Relaxed structures: Pbca HfO2(011) on R-3c InF3(01-12)

1 cell of HfO2(011) on 2 of InF3(01-12), with [100] along [2-1-10]; the film is strained by +2.2% and +0.9% in the plane and −0.9% along its normal. The learned potential PET-MAD placed the film on the substrate, for up to three pairs of terminations. DFT then relaxed up to 6 Å on each side of the interface, with the rest of the substrate held and the rest of the film rigid, and the same atoms of each slab alone.

The interface (60 F, 32 Hf, 20 In and 64 O atoms), relaxed in r2SCAN+rVV10:
176
Lattice="5.0827 0 0 0 11.4923 0 0 0 50.4" pbc="T T F"
F 1.65 5.462 6.704
F 1.65 11.208 6.704
F 3.549 3.515 7.875
F 3.549 9.261 7.875
F 4.266 0.676 7.964
F 4.266 6.422 7.964
In 2.543 5.303 8.428
In 2.543 11.05 8.428
In 5.052 2.406 8.675
In 5.052 8.152 8.675
F 1.706 1.412 9.083
F 1.706 7.158 9.083
F 0.923 4.131 9.154
F 0.923 9.877 9.154
F 3.249 5.039 10.395
F 3.249 10.785 10.395
F 4.193 2.148 10.519
F 4.193 7.894 10.519
F 0.872 0.093 11.753
F 1.653 2.967 11.758
F 0.872 5.84 11.753
F 1.653 8.713 11.758
In 0 1.875 12.358
In 2.541 4.748 12.358
In 0 7.622 12.358
In 2.541 10.495 12.358
F 3.409 0.795 12.958
F 4.215 3.668 12.958
F 3.409 6.541 12.958
F 4.215 9.414 12.958
F 0.805 1.563 14.251
F 1.736 4.436 14.251
F 0.805 7.309 14.251
F 1.736 10.182 14.251
F 3.409 2.33 15.543
F 4.215 5.204 15.543
F 3.409 8.077 15.543
F 4.215 10.95 15.543
In 0 1.25 16.143
In 2.541 4.123 16.143
In 0 6.996 16.143
In 2.541 9.87 16.143
F 1.673 0.17 16.743
F 0.868 3.043 16.743
F 1.673 5.916 16.743
F 0.868 8.789 16.743
F 4.277 0.938 18.035
F 3.347 3.811 18.035
F 4.277 6.684 18.035
F 3.347 9.557 18.035
F 1.673 1.705 19.328
F 0.868 4.579 19.328
F 1.673 7.452 19.328
F 0.868 10.325 19.328
In 2.543 3.499 19.887
In 2.544 9.243 19.864
In 0.015 0.622 19.983
In 0.012 6.372 19.978
F 4.254 8.219 20.418
F 3.409 5.281 20.467
F 3.407 11.024 20.484
F 4.174 2.398 20.568
F 1.61 3.006 21.67
F 1.619 9.035 21.7
F 0.798 6.029 21.913
F 0.588 0.327 22.017
F 3.63 7.012 22.608
F 3.201 0.831 22.895
F 3.649 4.381 23.151
F 4.235 9.606 23.17
In 2.527 8.539 23.44
In 2.454 2.696 23.501
In 4.957 5.831 23.839
In 4.834 11.411 23.92
F 1.149 4.153 24.093
F 0.791 7.765 24.22
F 1.69 10.236 24.43
F 1.225 1.364 24.638
F 4.165 2.324 24.586
F 3.076 7.025 24.949
O 0.385 5.963 25.888
O 4.039 11.456 25.884
Hf 4.902 1.802 26.48
Hf 1.829 7.327 26.58
O 3.611 3.435 26.767
O 0.936 9.13 26.849
O 1.012 3.412 26.877
O 3.396 8.769 26.956
O 1.601 0.982 27.214
Hf 2.394 10.579 27.189
Hf 4.812 4.901 27.515
O 3.021 6.071 27.596
O 4.115 1.524 28.319
Hf 2.33 2.786 28.28
O 0.646 6.879 28.334
Hf 4.775 8.775 28.528
O 1.032 10.428 28.949
O 3.548 10.493 28.967
O 1.029 4.386 29.157
O 3.572 4.295 29.288
O 2.998 8.014 29.528
Hf 2.337 6.05 29.577
Hf 4.903 0.482 29.88
O 1.619 1.626 29.859
O 0.431 8.587 30.572
Hf 2.273 9.698 30.583
Hf 4.899 4.114 30.932
O 4.225 2.176 30.975
O 3.629 5.898 31.229
O 1.06 5.93 31.33
O 3.598 11.256 31.422
O 1.068 11.288 31.532
Hf 2.347 1.555 31.827
O 1.702 3.513 31.771
O 2.971 8.56 32.133
Hf 4.843 7.458 32.152
O 4.22 4.114 32.905
Hf 2.351 5.213 32.887
Hf 4.84 11.117 33.213
O 0.406 9.16 33.267
O 1.037 1.387 33.511
O 3.589 1.42 33.618
O 1.051 6.743 33.711
O 3.581 6.776 33.819
Hf 2.301 8.534 34.115
O 2.948 10.493 34.06
Hf 4.888 2.948 34.441
O 1.677 4.047 34.422
Hf 2.3 0.704 35.175
O 0.429 11.095 35.194
Hf 4.892 6.604 35.5
O 4.24 4.651 35.554
O 3.612 8.367 35.798
O 1.06 8.399 35.907
O 3.598 2.233 35.999
O 1.068 2.265 36.108
O 1.702 5.981 36.348
Hf 2.347 4.024 36.404
Hf 4.843 9.927 36.728
O 2.971 11.028 36.71
O 4.22 6.583 37.482
Hf 2.351 7.682 37.464
O 0.406 0.137 37.844
Hf 4.84 2.094 37.79
O 1.037 3.856 38.087
O 3.589 3.889 38.195
O 1.051 9.211 38.288
O 3.581 9.245 38.396
O 2.967 1.468 38.61
Hf 2.301 11.024 38.705
Hf 4.927 5.46 39.022
O 1.672 6.56 39.03
Hf 2.286 3.167 39.707
O 0.528 1.98 39.771
Hf 4.83 9.11 40.047
O 4.17 7.136 40.084
O 3.645 10.869 40.358
O 1.11 10.707 40.544
O 1.1 4.714 40.624
O 3.649 4.652 40.615
Hf 2.432 6.339 41.087
O 3.19 2.089 41.21
O 1.406 8.188 41.252
Hf 4.947 0.81 41.38
O 4.109 9.062 42.045
Hf 2.365 10.232 42.273
O 0.695 2.703 42.411
Hf 4.799 4.537 42.373
O 3.787 6.378 42.672
O 1.179 0.304 42.83
O 1.184 5.958 42.813
Hf 0.295 7.785 42.922
O 3.637 0.27 42.954
Hf 2.469 1.982 43.024
O 3.486 3.586 43.576
O 1.538 9.099 43.708

The strained slab of Pbca HfO2(011) alone (32 Hf and 64 O atoms), relaxed in r2SCAN+rVV10:
96
Lattice="5.0827 0 0 0 11.4923 0 0 0 32" pbc="T T F"
O 0.555 6.037 7.112
O 3.677 0.062 7.236
Hf 4.707 1.661 7.772
O 3.542 3.37 7.856
Hf 1.798 7.35 7.889
O 0.92 3.342 7.98
O 0.907 9.173 7.996
O 3.389 8.764 8.159
O 1.387 0.939 8.417
Hf 2.377 10.6 8.447
Hf 4.817 4.898 8.543
O 3.074 6.072 8.769
Hf 2.234 2.83 9.427
O 3.989 1.553 9.594
O 0.699 6.948 9.567
Hf 4.751 8.798 9.721
O 1.003 10.421 10.183
O 3.535 10.489 10.201
O 0.99 4.424 10.268
O 3.537 4.259 10.451
O 3.003 7.999 10.726
Hf 2.355 6.024 10.765
O 1.572 1.663 11.039
Hf 4.893 0.483 11.094
O 0.42 8.585 11.782
Hf 2.255 9.683 11.788
Hf 4.882 4.106 12.1
O 4.216 2.173 12.2
O 3.626 5.881 12.412
O 1.05 5.928 12.52
O 3.588 11.254 12.613
O 1.058 11.287 12.722
Hf 2.338 1.554 13.018
O 1.692 3.511 12.961
Hf 4.833 7.456 13.342
O 2.962 8.558 13.323
O 4.211 4.112 14.095
Hf 2.341 5.211 14.077
Hf 4.83 11.115 14.403
O 0.396 9.158 14.457
O 1.027 1.386 14.701
O 3.58 1.418 14.809
O 1.041 6.741 14.901
O 3.571 6.775 15.009
Hf 2.291 8.533 15.305
O 2.938 10.491 15.25
Hf 4.879 2.947 15.632
O 1.668 4.045 15.612
Hf 2.29 0.702 16.366
O 0.42 11.093 16.384
O 4.231 4.649 16.744
Hf 4.882 6.603 16.69
O 3.602 8.366 16.988
O 1.05 8.397 17.097
O 3.588 2.231 17.189
O 1.058 2.263 17.299
O 1.692 5.98 17.538
Hf 2.338 4.022 17.594
Hf 4.833 9.925 17.919
O 2.962 11.027 17.9
O 4.211 6.581 18.672
Hf 2.341 7.68 18.654
O 0.396 0.135 19.034
Hf 4.83 2.092 18.98
O 1.027 3.855 19.277
O 3.58 3.887 19.385
O 1.041 9.21 19.478
O 3.571 9.244 19.586
O 2.957 1.467 19.8
Hf 2.292 11.022 19.895
Hf 4.917 5.459 20.212
O 1.663 6.558 20.22
Hf 2.276 3.165 20.897
O 0.519 1.978 20.961
Hf 4.821 9.108 21.237
O 4.16 7.134 21.274
O 3.636 10.868 21.548
O 1.101 10.705 21.734
O 1.091 4.712 21.814
O 3.639 4.651 21.805
Hf 2.422 6.337 22.278
O 3.181 2.087 22.4
O 1.396 8.186 22.442
Hf 4.937 0.808 22.57
O 4.099 9.061 23.235
Hf 2.356 10.231 23.463
O 0.686 2.701 23.602
Hf 4.789 4.535 23.563
O 3.777 6.376 23.862
O 1.169 0.302 24.02
O 1.175 5.957 24.004
O 3.627 0.269 24.144
Hf 0.286 7.783 24.113
Hf 2.46 1.98 24.214
O 3.476 3.584 24.767
O 1.528 9.097 24.898
